Relaxed structures from a DFT study of these cases:
- Ti in place of one Rh atom in the top plane of the stepped Rh(211) surface
- Ti in place of one Rh atom 0.7 Å below the stepped Rh(211) surface
- Ti in place of one Rh atom 2.2 Å below the stepped Rh(211) surface
- Ti in place of one Rh atom 4.5 Å below the stepped Rh(211) surface

They can include metastable forms, forms that only their symmetry keeps from distorting, and reference structures, such as a clean host or a free molecule. Many lattices were held, and may come from another functional. Learned potentials proposed many of the starting structures, and made any amorphous part.

A slab (55 Rh and 1 Ti atoms), relaxed in rev-vdW-DF2 with the first 16 atoms held:
56
Lattice="8.5123 0 0 -1.7025 8.3403 0 0 0 23.6" pbc="T T F"
Rh 4.256 1.738 5.5
Rh 5.959 3.823 5.5
Rh -0.851 5.908 5.5
Rh 0.851 7.993 5.5
Rh 6.81 1.39 6.277
Rh 0 3.475 6.277
Rh 1.702 5.56 6.277
Rh 3.405 7.645 6.277
Rh 0.851 1.042 7.054
Rh 2.554 3.128 7.054
Rh 4.256 5.213 7.054
Rh 5.959 7.298 7.054
Rh 3.405 0.695 7.831
Rh 5.107 2.78 7.831
Rh 6.81 4.865 7.831
Rh 0 6.95 7.831
Rh 5.977 0.337 8.578
Rh 7.675 2.416 8.578
Rh 0.87 4.506 8.577
Rh 2.569 6.587 8.576
Rh 1.714 2.074 9.377
Rh 3.415 4.162 9.383
Rh 5.12 6.247 9.377
Rh -1.694 8.334 9.383
Rh 4.266 1.729 10.143
Rh 5.969 3.815 10.143
Rh -0.847 5.903 10.138
Rh 0.857 7.989 10.138
Rh 6.812 1.389 10.903
Rh 0.011 3.484 10.878
Rh 1.708 5.556 10.91
Rh 3.399 7.633 10.878
Rh 0.845 1.043 11.7
Rh 2.547 3.124 11.704
Rh 4.258 5.22 11.704
Rh 5.957 7.304 11.7
Rh 3.396 0.701 12.449
Rh 6.803 4.873 12.449
Rh 0.007 6.945 12.435
Rh 5.104 2.783 12.458
Rh 0.853 4.504 13.21
Rh 2.567 6.604 13.21
Rh 5.98 0.352 13.26
Rh 7.661 2.411 13.26
Rh 0.001 -0.001 14.111
Rh 1.685 2.082 14.057
Rh 3.415 4.162 14.069
Rh 5.107 6.273 14.057
Rh 4.271 1.753 14.742
Rh 5.946 3.806 14.742
Rh -0.862 5.904 14.732
Rh 0.853 8.004 14.732
Ti 6.855 1.352 15.405
Rh -0.037 3.527 15.468
Rh 1.666 5.59 15.458
Rh 3.347 7.671 15.468

A slab (55 Rh and 1 Ti atoms), relaxed in rev-vdW-DF2 with the first 16 atoms held:
56
Lattice="8.5123 0 0 -1.7025 8.3403 0 0 0 23.6" pbc="T T F"
Rh 4.256 1.738 5.5
Rh 5.959 3.823 5.5
Rh -0.851 5.908 5.5
Rh 0.851 7.993 5.5
Rh 6.81 1.39 6.277
Rh 0 3.475 6.277
Rh 1.702 5.56 6.277
Rh 3.405 7.645 6.277
Rh 0.851 1.042 7.054
Rh 2.554 3.128 7.054
Rh 4.256 5.213 7.054
Rh 5.959 7.298 7.054
Rh 3.405 0.695 7.831
Rh 5.107 2.78 7.831
Rh 6.81 4.865 7.831
Rh 0 6.95 7.831
Rh 5.973 0.336 8.584
Rh 7.681 2.415 8.581
Rh 0.87 4.502 8.586
Rh 2.575 6.587 8.581
Rh 1.716 2.074 9.381
Rh 3.418 4.159 9.381
Rh 5.114 6.249 9.376
Rh -1.695 8.335 9.376
Rh 5.974 3.827 10.117
Rh -0.844 5.902 10.138
Rh 0.85 7.977 10.117
Rh 4.262 1.733 10.152
Rh 6.809 1.386 10.909
Rh -0.003 3.472 10.91
Rh 1.705 5.564 10.91
Rh 3.409 7.647 10.909
Rh 0.851 1.043 11.698
Rh 2.555 3.126 11.709
Rh 4.256 5.213 11.698
Rh 5.975 7.284 11.686
Rh 6.796 4.868 12.44
Rh -0.006 6.963 12.44
Rh 3.41 0.712 12.494
Rh 5.092 2.772 12.493
Rh 5.966 0.342 13.226
Rh 7.653 2.421 13.228
Rh 0.86 4.511 13.226
Rh 2.564 6.613 13.228
Rh 3.402 4.161 14.05
Rh 5.124 6.242 14.045
Rh -1.687 8.326 14.045
Rh 1.71 2.09 14.05
Rh 5.972 3.828 14.746
Rh -0.853 5.909 14.747
Rh 0.848 7.978 14.746
Ti 4.298 1.703 14.755
Rh 6.738 1.433 15.475
Rh -0.033 3.513 15.465
Rh 1.659 5.585 15.465
Rh 3.347 7.709 15.475

A slab (55 Rh and 1 Ti atoms), relaxed in rev-vdW-DF2 with the first 16 atoms held:
56
Lattice="8.5123 0 0 -1.7025 8.3403 0 0 0 23.6" pbc="T T F"
Rh 4.256 1.738 5.5
Rh 5.959 3.823 5.5
Rh -0.851 5.908 5.5
Rh 0.851 7.993 5.5
Rh 6.81 1.39 6.277
Rh 0 3.475 6.277
Rh 1.702 5.56 6.277
Rh 3.405 7.645 6.277
Rh 0.851 1.042 7.054
Rh 2.554 3.128 7.054
Rh 4.256 5.213 7.054
Rh 5.959 7.298 7.054
Rh 3.405 0.695 7.831
Rh 5.107 2.78 7.831
Rh 6.81 4.865 7.831
Rh 0 6.95 7.831
Rh 5.978 0.332 8.584
Rh 7.682 2.42 8.563
Rh 0.87 4.502 8.585
Rh 2.57 6.585 8.563
Rh 1.713 2.072 9.382
Rh 3.42 4.162 9.382
Rh 5.122 6.25 9.38
Rh -1.695 8.327 9.38
Rh 4.273 1.723 10.146
Rh 5.967 3.815 10.144
Rh -0.829 5.889 10.134
Rh 0.861 7.986 10.144
Rh 6.813 1.385 10.911
Rh 0.005 3.469 10.91
Rh 1.71 5.556 10.91
Rh 3.41 7.644 10.911
Rh 0.825 1.039 11.692
Rh 2.555 3.127 11.699
Rh 4.254 5.239 11.692
Rh 5.946 7.308 11.724
Rh 6.802 4.869 12.444
Rh -0.006 6.957 12.444
Rh 3.411 0.699 12.456
Rh 5.105 2.773 12.456
Rh 7.664 2.403 13.224
Rh 0.866 4.506 13.22
Rh 2.583 6.606 13.224
Ti 5.938 0.364 13.298
Rh 1.711 2.064 14.05
Rh 3.427 4.166 14.05
Rh 5.126 6.233 14.055
Rh -1.677 8.326 14.055
Rh 5.972 3.789 14.745
Rh -0.847 5.905 14.719
Rh 0.887 7.986 14.745
Rh 4.259 1.735 14.755
Rh -0.017 3.505 15.447
Rh 1.67 5.571 15.447
Rh 6.784 1.398 15.452
Rh 3.392 7.669 15.452

A slab (55 Rh and 1 Ti atoms), relaxed in rev-vdW-DF2 with the first 16 atoms held:
56
Lattice="8.5123 0 0 -1.7025 8.3403 0 0 0 23.6" pbc="T T F"
Rh 4.256 1.738 5.5
Rh 5.959 3.823 5.5
Rh -0.851 5.908 5.5
Rh 0.851 7.993 5.5
Rh 6.81 1.39 6.277
Rh 0 3.475 6.277
Rh 1.702 5.56 6.277
Rh 3.405 7.645 6.277
Rh 0.851 1.042 7.054
Rh 2.554 3.128 7.054
Rh 4.256 5.213 7.054
Rh 5.959 7.298 7.054
Rh 3.405 0.695 7.831
Rh 5.107 2.78 7.831
Rh 6.81 4.865 7.831
Rh 0 6.95 7.831
Rh 5.984 0.347 8.604
Rh 7.667 2.407 8.604
Rh 0.864 4.503 8.577
Rh 2.571 6.593 8.577
Rh -0.001 0 9.389
Rh 1.69 2.079 9.378
Rh 3.412 4.164 9.386
Rh 5.11 6.269 9.378
Rh 4.27 1.731 10.149
Rh 5.968 3.811 10.149
Rh -0.849 5.903 10.144
Rh 0.856 7.992 10.144
Ti 6.806 1.393 10.907
Rh 0.002 3.474 10.91
Rh 1.704 5.559 10.91
Rh 3.406 7.644 10.91
Rh 0.837 1.046 11.698
Rh 2.554 3.128 11.708
Rh 4.256 5.212 11.708
Rh 5.952 7.311 11.698
Rh 5.108 2.779 12.45
Rh -0.01 6.959 12.447
Rh 3.42 0.702 12.456
Rh 6.806 4.849 12.456
Rh 5.982 0.354 13.219
Rh 7.66 2.409 13.219
Rh 0.864 4.504 13.227
Rh 2.57 6.593 13.227
Rh 1.712 2.078 14.065
Rh 3.404 4.171 14.094
Rh 5.116 6.247 14.065
Rh -1.701 8.339 14.06
Rh -0.856 5.91 14.731
Rh 0.848 7.997 14.731
Rh 4.259 1.737 14.75
Rh 5.96 3.82 14.75
Rh 6.774 1.419 15.466
Rh -0.019 3.528 15.478
Rh 1.66 5.595 15.464
Rh 3.349 7.653 15.478
